Relaxed crystal structures

Ba2ErNbO6 (Fm-3m), relaxed in r2SCAN:
{"group": "Fm-3m", "cell": {"a": 8.418}, "sites": [["Ba", "8c", 0.25, 0.25, 0.25], ["Er", "4a", 0, 0, 0], ["Nb", "4b", 0.5, 0.5, 0.5], ["O", "24e", 0.2628, 0, 0]]}

Ba2TiGeO6 (Fm-3m), relaxed in r2SCAN:
{"group": "Fm-3m", "cell": {"a": 7.901}, "sites": [["Ba", "8c", 0.25, 0.25, 0.25], ["Ti", "4a", 0, 0, 0], ["Ge", "4b", 0.5, 0.5, 0.5], ["O", "24e", 0.2534, 0, 0]]}
